Relaxed crystal structures

Ti2TcO6 (C2/m), relaxed in r2SCAN:
{"group": "C2/m", "cell": {"a": 10.265, "b": 3.846, "c": 11.508, "beta": 111.96}, "sites": [["Tc", "4i", 0.8758, 0, 0.2097], ["Ti", "4i", 0.8763, 0, 0.8753], ["Ti", "4i", 0.8716, 0, 0.5385], ["O", "4i", 0.0857, 0, 0.2795], ["O", "4i", 0.0841, 0, 0.9475], ["O", "4i", 0.0849, 0, 0.6078], ["O", "4i", 0.6634, 0, 0.1388], ["O", "4i", 0.6654, 0, 0.8045], ["O", "4i", 0.6673, 0, 0.4713]]}

OsSb2O6 (P-1), relaxed in r2SCAN:
{"group": "P-1", "cell": {"a": 7.237, "b": 11.072, "c": 6.47, "alpha": 64.15, "beta": 85.26, "gamma": 77.09}, "sites": [["Sb", "1a", 0, 0, 0], ["Sb", "1d", 0.5, 0, 0], ["Os", "2i", 0.3339, 0.3337, -0.0003], ["Os", "2i", 0.8327, 0.3341, -0.0012], ["Sb", "2i", 0.2608, 0.0134, 0.4956], ["Sb", "2i", 0.5964, 0.3457, 0.5028], ["Sb", "2i", 0.9287, 0.6782, 0.5035], ["O", "2i", 0.7383, 0.0604, 0.8786], ["O", "2i", 0.0735, 0.3833, 0.901], ["O", "2i", 0.4071, 0.7191, 0.904], ["O", "2i", 0.0446, 0.8603, 0.8796], ["O", "2i", 0.3703, 0.1953, 0.8792], ["O", "2i", 0.7109, 0.521, 0.9055], ["O", "2i", 0.0853, 0.1194, 0.6866], ["O", "2i", 0.4177, 0.4496, 0.6871], ["O", "2i", 0.7474, 0.7824, 0.6888], ["O", "2i", 0.4743, 0.0064, 0.6889], ["O", "2i", 0.8118, 0.3418, 0.6892], ["O", "2i", 0.1425, 0.6756, 0.6889]]}

OsSb2O6 (C2/c), relaxed in r2SCAN:
{"group": "C2/c", "cell": {"a": 11.995, "b": 14.49, "c": 5.39, "beta": 103.8}, "sites": [["Os", "8f", 0.25, 0.0827, -0.0003], ["Sb", "4d", 0.25, 0.25, 0.5], ["Sb", "4e", 0, 0.0948, 0.25], ["Sb", "4e", 0, 0.4294, 0.25], ["Sb", "4e", 0, 0.762, 0.25], ["O", "8f", 0.2028, 0.0131, 0.6954], ["O", "8f", 0.1897, 0.3476, 0.6859], ["O", "8f", 0.1901, 0.6818, 0.6776], ["O", "8f", 0.095, 0.136, 0.969], ["O", "8f", 0.0941, 0.4702, 0.9661], ["O", "8f", 0.0941, 0.8076, 0.9676]]}

OsSb2O6 (C2/c), relaxed in HSE06:
{"group": "C2/c", "cell": {"a": 11.939, "b": 14.35, "c": 5.47, "beta": 101.03}, "sites": [["Os", "8f", 0.25, 0.0827, 0.0007], ["Sb", "4d", 0.25, 0.25, 0.5], ["Sb", "4e", 0, 0.0948, 0.25], ["Sb", "4e", 0, 0.4301, 0.25], ["Sb", "4e", 0, 0.7633, 0.25], ["O", "8f", 0.2005, -0.0047, 0.74], ["O", "8f", 0.1904, 0.3279, 0.7384], ["O", "8f", 0.1906, 0.662, 0.7313], ["O", "8f", 0.0962, 0.1371, 0.964], ["O", "8f", 0.0952, 0.4716, 0.9606], ["O", "8f", 0.0945, 0.8087, 0.9614]]}

Bi2RuO6 (C2/c), relaxed in r2SCAN:
{"group": "C2/c", "cell": {"a": 12.056, "b": 14.762, "c": 5.492, "beta": 105.26}, "sites": [["Ru", "8f", 0.2539, 0.0803, 0.0065], ["Bi", "4d", 0.25, 0.25, 0.5], ["Bi", "4e", 0, 0.0827, 0.25], ["Bi", "4e", 0, 0.4203, 0.25], ["Bi", "4e", 0, 0.7568, 0.25], ["O", "8f", 0.1994, 0.0136, 0.6945], ["O", "8f", 0.178, 0.3524, 0.6791], ["O", "8f", 0.1824, 0.6787, 0.6574], ["O", "8f", 0.1021, 0.1323, 0.9714], ["O", "8f", 0.0954, 0.4699, 0.9615], ["O", "8f", 0.0899, 0.8091, 0.9653]]}

Bi2RuO6 (P-1), relaxed in r2SCAN:
{"group": "P-1", "cell": {"a": 7.356, "b": 11.305, "c": 6.531, "alpha": 62.97, "beta": 86.03, "gamma": 77.05}, "sites": [["Bi", "1a", 0, 0, 0], ["Bi", "1d", 0.5, 0, 0], ["Ru", "2i", 0.3329, 0.3387, -0.0034], ["Ru", "2i", 0.8321, 0.336, 0.0015], ["Bi", "2i", 0.2471, 0.0127, 0.4854], ["Bi", "2i", 0.59, 0.3363, 0.5101], ["Bi", "2i", 0.9218, 0.6623, 0.5154], ["O", "2i", 0.7345, 0.0767, 0.8414], ["O", "2i", 0.0672, 0.3921, 0.8927], ["O", "2i", 0.407, 0.717, 0.9004], ["O", "2i", 0.0448, 0.8599, 0.8594], ["O", "2i", 0.3591, 0.2071, 0.8721], ["O", "2i", 0.7091, 0.5243, 0.8933], ["O", "2i", 0.094, 0.1233, 0.6833], ["O", "2i", 0.4071, 0.4511, 0.6892], ["O", "2i", 0.7407, 0.7752, 0.6992], ["O", "2i", 0.4729, 0.0083, 0.6829], ["O", "2i", 0.8123, 0.3446, 0.6982], ["O", "2i", 0.1429, 0.6782, 0.6923]]}

TcTe2O6 (P-421m), relaxed in r2SCAN:
{"group": "P-42_1m", "cell": {"a": 8.35, "c": 3.843}, "sites": [["Tc", "2a", 0, 0, 0], ["Te", "4e", 0.1557, 0.6557, 0.3177], ["O", "2b", 0, 0, 0.5], ["O", "2c", 0, 0.5, 0.4584], ["O", "8f", 0.2579, 0.5258, -0.0149]]}

TcTe3O8 (Ia-3), relaxed in r2SCAN:
{"group": "Ia-3", "cell": {"a": 11.118}, "sites": [["Tc", "8a", 0, 0, 0], ["Te", "24d", 0.2065, 0, 0.25], ["O", "48e", 0.4342, 0.1357, 0.4011], ["O", "16c", 0.1693, 0.1693, 0.1693]]}

TcTe2O6 (Pmmn), relaxed in r2SCAN:
{"group": "Pmmn", "origin": 2, "cell": {"a": 11.632, "b": 5.591, "c": 3.824}, "sites": [["Tc", "2b", 0.25, 0.75, 0.9136], ["Te", "4f", 0.0968, 0.25, 0.226], ["O", "2b", 0.25, 0.75, 0.409], ["O", "2a", 0.25, 0.25, 0.3981], ["O", "8g", 0.1192, 0.5011, 0.9004]]}

TcTe2O6 (I4cm), relaxed in r2SCAN:
{"group": "I4cm", "cell": {"a": 8.41, "c": 7.599}, "sites": [["Tc", "4a", 0, 0, 0], ["Te", "8c", 0.1545, 0.6545, 0.1605], ["O", "4a", 0, 0, 0.2482], ["O", "4b", 0.5, 0, 0.2285], ["O", "16d", 0.2591, 0.5264, -0.0048]]}

TcTe2O6 (I4cm), relaxed in HSE06:
{"group": "I4cm", "cell": {"a": 8.437, "c": 7.602}, "sites": [["Tc", "4a", 0, 0, 0], ["Te", "8c", 0.1541, 0.6541, 0.1583], ["O", "4a", 0, 0, 0.2482], ["O", "4b", 0.5, 0, 0.2207], ["O", "16d", 0.261, 0.5297, -0.0051]]}

TcTe2O6 (P4bm), relaxed in r2SCAN:
{"group": "P4bm", "cell": {"a": 8.337, "c": 3.842}, "sites": [["Tc", "2a", 0, 0, 0], ["Te", "4c", 0.1558, 0.6558, 0.327], ["O", "2a", 0, 0, 0.4966], ["O", "2b", 0.5, 0, 0.4677], ["O", "8d", 0.2572, 0.5243, -0.0051]]}
